Relaxed structures: Pm-3n W(100) on P4/mbm Hf3Ge2(100)

2 cells of W(100) on 2 of Hf3Ge2(100), with [01-1] along [010]; the film is strained by +3.4% and −0.5% in the plane and −0.7% along its normal. The learned potential PET-MAD placed the film on the substrate, for up to three pairs of terminations. DFT then relaxed up to 6 Å on each side of the interface, with the rest of the substrate held and the rest of the film rigid, and the same atoms of each slab alone.

The interface (Ge16Hf24W40), relaxed in r2SCAN+rVV10:
80
Lattice="0 7.0883 0 -7.3683 0 0 0 0 40.32" pbc="T T F"
Ge -3.684 2.689 7.269
Ge 0 2.689 7.269
Hf -5.527 4.573 7.706
Hf -1.843 4.573 7.706
Hf -5.528 1.265 8.671
Hf -1.844 1.265 8.671
Ge -3.684 6.18 8.859
Ge 0 6.18 8.859
Hf -7.367 3.55 9.924
Hf -3.683 3.55 9.924
Ge -3.684 0.92 10.79
Ge 0 0.92 10.79
Hf -5.527 5.891 11.046
Hf -1.842 5.891 11.046
Hf -5.526 2.339 12.216
Hf -1.842 2.339 12.216
Ge -3.684 4.47 12.496
Ge 0 4.47 12.496
Hf -3.684 0 13.421
Hf 0 0 13.421
Ge -3.684 2.619 14.346
Ge 0 2.619 14.346
Hf -5.526 4.749 14.626
Hf -1.842 4.749 14.626
Hf -5.54 1.193 15.746
Hf -1.825 1.189 15.73
Ge -3.679 6.155 16.045
Ge -7.363 6.149 16.063
Hf -3.674 3.59 17.014
Hf -0.033 3.551 17.009
Ge -3.661 1.008 17.761
Ge -0.055 0.93 17.915
Hf -5.498 5.806 18.18
Hf -1.819 5.824 18.207
Hf -5.573 2.375 19.312
Hf -1.9 2.397 19.52
Ge -0.008 4.394 19.742
Hf -3.613 0.002 20.123
Ge -3.716 4.35 20.142
Hf -7.133 7.082 20.518
W -1.527 5.131 21.791
W -4.949 1.678 21.988
W -0.345 2.545 22.027
W -5.953 4.313 22.005
W -2.189 0.788 22.232
W -4.179 6.064 22.353
W -3.138 3.408 23.032
W -6.897 6.951 23.202
W -0.44 4.316 24.413
W -4.128 0.792 24.544
W -1.34 1.657 24.518
W -5.968 2.534 24.49
W -5.035 5.163 24.544
W -2.244 6.071 24.535
W -3.174 3.424 25.661
W -6.869 6.958 25.697
W -2.249 0.754 26.984
W -5.022 1.653 26.985
W -0.428 2.546 26.986
W -5.934 4.299 26.984
W -1.338 5.197 26.985
W -4.113 6.09 26.986
W -3.178 3.422 28.216
W -6.862 6.966 28.216
W -4.115 0.762 29.493
W -1.336 1.652 29.473
W -5.923 2.537 29.492
W -0.431 4.306 29.493
W -5.02 5.196 29.473
W -2.239 6.082 29.492
W -3.179 3.423 30.736
W -6.863 6.968 30.736
W -2.265 0.763 31.898
W -0.405 2.545 31.894
W -5.949 4.307 31.898
W -4.089 6.089 31.894
W -5.019 1.657 32.131
W -1.335 5.202 32.131
W -3.177 3.43 33.093
W -6.862 6.974 33.093

The strained slab of Pm-3n W(100) alone (W40), relaxed in r2SCAN+rVV10:
40
Lattice="0 7.0883 0 -7.3683 0 0 0 0 24" pbc="T T F"
W -5.016 1.658 6.498
W -1.332 5.203 6.498
W -2.27 0.747 6.596
W -0.396 2.569 6.597
W -5.954 4.292 6.596
W -4.079 6.114 6.597
W -3.175 3.431 7.421
W -6.859 6.976 7.421
W -4.114 0.777 8.922
W -1.333 1.659 8.918
W -5.92 2.541 8.922
W -0.43 4.321 8.922
W -5.017 5.203 8.918
W -2.236 6.086 8.922
W -3.175 3.431 10.072
W -6.859 6.975 10.072
W -2.245 0.762 11.378
W -5.018 1.66 11.378
W -0.424 2.554 11.379
W -5.929 4.306 11.378
W -1.333 5.204 11.378
W -4.108 6.098 11.379
W -3.173 3.43 12.609
W -6.857 6.974 12.609
W -4.111 0.769 13.887
W -1.331 1.659 13.867
W -5.919 2.545 13.886
W -0.426 4.314 13.887
W -5.015 5.204 13.867
W -2.234 6.089 13.886
W -3.174 3.431 15.129
W -6.858 6.975 15.129
W -2.26 0.77 16.291
W -0.4 2.552 16.288
W -5.945 4.314 16.291
W -4.085 6.097 16.288
W -5.014 1.665 16.524
W -1.33 5.209 16.524
W -3.173 3.438 17.487
W -6.857 6.982 17.487

The interface (Ge16Hf24W40), relaxed in r2SCAN+rVV10:
80
Lattice="0 7.0883 0 -7.3683 0 0 0 0 38.4" pbc="T T F"
Ge -3.684 2.689 6.565
Ge 0 2.689 6.565
Hf -5.527 4.573 7.001
Hf -1.843 4.573 7.001
Hf -5.528 1.265 7.967
Hf -1.844 1.265 7.967
Ge -3.684 6.18 8.154
Ge 0 6.18 8.154
Hf -7.367 3.55 9.22
Hf -3.683 3.55 9.22
Ge -3.684 0.92 10.085
Ge 0 0.92 10.085
Hf -5.527 5.891 10.342
Hf -1.842 5.891 10.342
Hf -5.526 2.339 11.511
Hf -1.842 2.339 11.511
Ge -3.684 4.47 11.791
Ge 0 4.47 11.791
Hf -3.684 0 12.716
Hf 0 0 12.716
Ge -3.684 2.619 13.642
Ge 0 2.619 13.642
Hf -5.526 4.749 13.921
Hf -1.842 4.749 13.921
Hf -5.529 1.163 14.994
Hf -1.835 1.2 15.084
Ge -7.357 6.148 15.347
Ge -3.694 6.154 15.346
Hf -7.227 3.553 16.307
Hf -3.79 3.561 16.3
Ge -7.182 0.941 17.205
Ge -3.869 0.961 17.181
Hf -1.829 5.891 17.363
Hf -5.537 5.829 17.612
Hf -1.819 2.382 18.193
Ge -3.52 4.452 19.087
Hf -5.47 2.461 19.262
Ge -0.092 4.38 19.338
Hf -0.422 0.016 19.71
Hf -3.373 0.13 19.678
W -5.451 5.73 20.666
W -1.649 2.573 20.815
W -3.448 4.351 21.862
W -0.649 5.209 22.043
W -7.006 0.839 22.106
W -4.295 1.655 22.09
W -6.196 3.426 22.054
W -2.371 7.028 22.224
W -5.232 6.102 23.223
W -1.608 2.602 23.281
W -6.192 1.669 24.515
W -4.339 3.456 24.499
W -7.104 4.34 24.507
W -2.514 5.205 24.51
W -3.425 0.805 24.575
W -0.661 6.978 24.563
W -1.571 2.574 25.809
W -5.263 6.097 25.763
W -7.104 0.79 27.016
W -4.332 1.687 27.015
W -6.194 3.438 27.015
W -3.42 4.334 27.016
W -0.648 5.231 27.015
W -2.51 6.983 27.015
W -1.577 2.562 28.319
W -5.261 6.106 28.319
W -3.419 0.792 29.468
W -6.193 1.672 29.467
W -4.331 3.452 29.467
W -7.103 4.337 29.468
W -2.509 5.216 29.467
W -0.647 6.996 29.467
W -1.571 2.562 30.955
W -5.255 6.106 30.955
W -4.319 1.681 31.776
W -6.185 3.438 31.775
W -0.635 5.225 31.776
W -2.501 6.982 31.775
W -7.098 0.795 31.875
W -3.413 4.339 31.875

The strained slab of Pm-3n W(100) alone (W40), relaxed in r2SCAN+rVV10:
40
Lattice="0 7.0883 0 -7.3683 0 0 0 0 24" pbc="T T F"
W -1.56 2.525 6.515
W -5.244 6.069 6.515
W -7.086 0.753 7.566
W -3.402 4.297 7.566
W -4.33 1.646 7.675
W -6.156 3.401 7.676
W -0.646 5.191 7.675
W -2.472 6.945 7.676
W -1.559 2.524 8.885
W -5.243 6.068 8.885
W -3.402 0.752 10.146
W -6.171 1.639 10.101
W -4.316 3.409 10.102
W -7.086 4.296 10.146
W -2.487 5.183 10.101
W -0.632 6.953 10.102
W -1.559 2.524 11.419
W -5.244 6.068 11.419
W -7.085 0.752 12.615
W -4.314 1.649 12.614
W -6.175 3.4 12.614
W -3.401 4.296 12.615
W -0.629 5.193 12.614
W -2.491 6.945 12.614
W -1.558 2.524 13.919
W -5.243 6.068 13.919
W -3.4 0.754 15.067
W -6.174 1.634 15.067
W -4.312 3.414 15.067
W -7.084 4.298 15.067
W -2.49 5.178 15.067
W -0.628 6.958 15.067
W -1.552 2.524 16.554
W -5.236 6.068 16.554
W -4.301 1.643 17.376
W -6.166 3.4 17.375
W -0.616 5.187 17.376
W -2.482 6.944 17.375
W -7.079 0.756 17.475
W -3.394 4.301 17.475

The interface (Ge16Hf24W40), relaxed in r2SCAN+rVV10:
80
Lattice="0 7.0883 0 -7.3683 0 0 0 0 40.32" pbc="T T F"
Hf -3.686 0.029 7.249
Hf -0.002 0.029 7.249
Ge -3.687 2.677 8.009
Ge -0.002 2.677 8.009
Hf -5.529 4.726 8.353
Hf -1.845 4.726 8.353
Hf -5.528 1.21 9.458
Hf -1.844 1.21 9.458
Ge -3.684 6.151 9.77
Ge 0 6.151 9.77
Hf -3.685 3.542 10.689
Hf -0.001 3.542 10.689
Ge -3.684 0.924 11.611
Ge 0.001 0.924 11.611
Hf -5.527 5.89 11.9
Hf -1.843 5.89 11.9
Hf -5.526 2.339 13.025
Hf -1.842 2.339 13.025
Ge -3.684 4.47 13.304
Ge 0 4.47 13.304
Hf -3.684 0 14.229
Hf 0 0 14.229
Ge -3.684 2.619 15.155
Ge 0 2.619 15.155
Hf -5.522 4.754 15.445
Hf -1.858 4.768 15.464
Hf -1.845 1.176 16.538
Hf -5.517 1.216 16.578
Ge -7.36 6.166 16.875
Ge -3.72 6.169 16.917
Hf -0.011 3.537 17.689
Hf -3.646 3.553 17.785
Ge -0.034 0.953 18.607
Ge -3.595 0.949 18.733
Hf -1.886 5.951 19.083
Hf -5.609 6.102 19.4
Hf -5.484 2.349 19.903
Ge -0.145 4.384 20.16
Hf -1.698 2.153 20.322
Ge -3.784 4.483 20.451
W -3.143 7.047 21.737
W -0.296 6.302 22.03
W -5.787 0.877 22.212
W -6.575 3.532 22.248
W -1.967 4.453 22.227
W -3.857 2.636 22.318
W -4.758 5.357 23.088
W -1.147 1.732 23.151
W -3.825 0.838 24.523
W -2.03 6.171 24.485
W -6.63 7.05 24.531
W -5.705 2.614 24.629
W -2.939 3.515 24.594
W -0.166 4.41 24.565
W -1.095 1.728 25.718
W -4.779 5.299 25.707
W -5.715 0.863 27.023
W -3.852 2.615 27.022
W -6.624 3.513 27.023
W -2.031 4.407 27.023
W -0.167 6.159 27.022
W -2.94 7.057 27.023
W -1.096 1.738 28.254
W -4.78 5.283 28.254
W -3.841 0.854 29.53
W -5.717 2.622 29.531
W -2.938 3.512 29.511
W -0.157 4.398 29.53
W -2.033 6.166 29.531
W -6.622 7.056 29.511
W -1.097 1.74 30.773
W -4.781 5.284 30.773
W -5.691 0.861 31.932
W -3.867 2.623 31.936
W -2.007 4.405 31.932
W -0.183 6.167 31.936
W -6.621 3.518 32.169
W -2.937 7.062 32.169
W -1.095 1.746 33.131
W -4.78 5.29 33.131
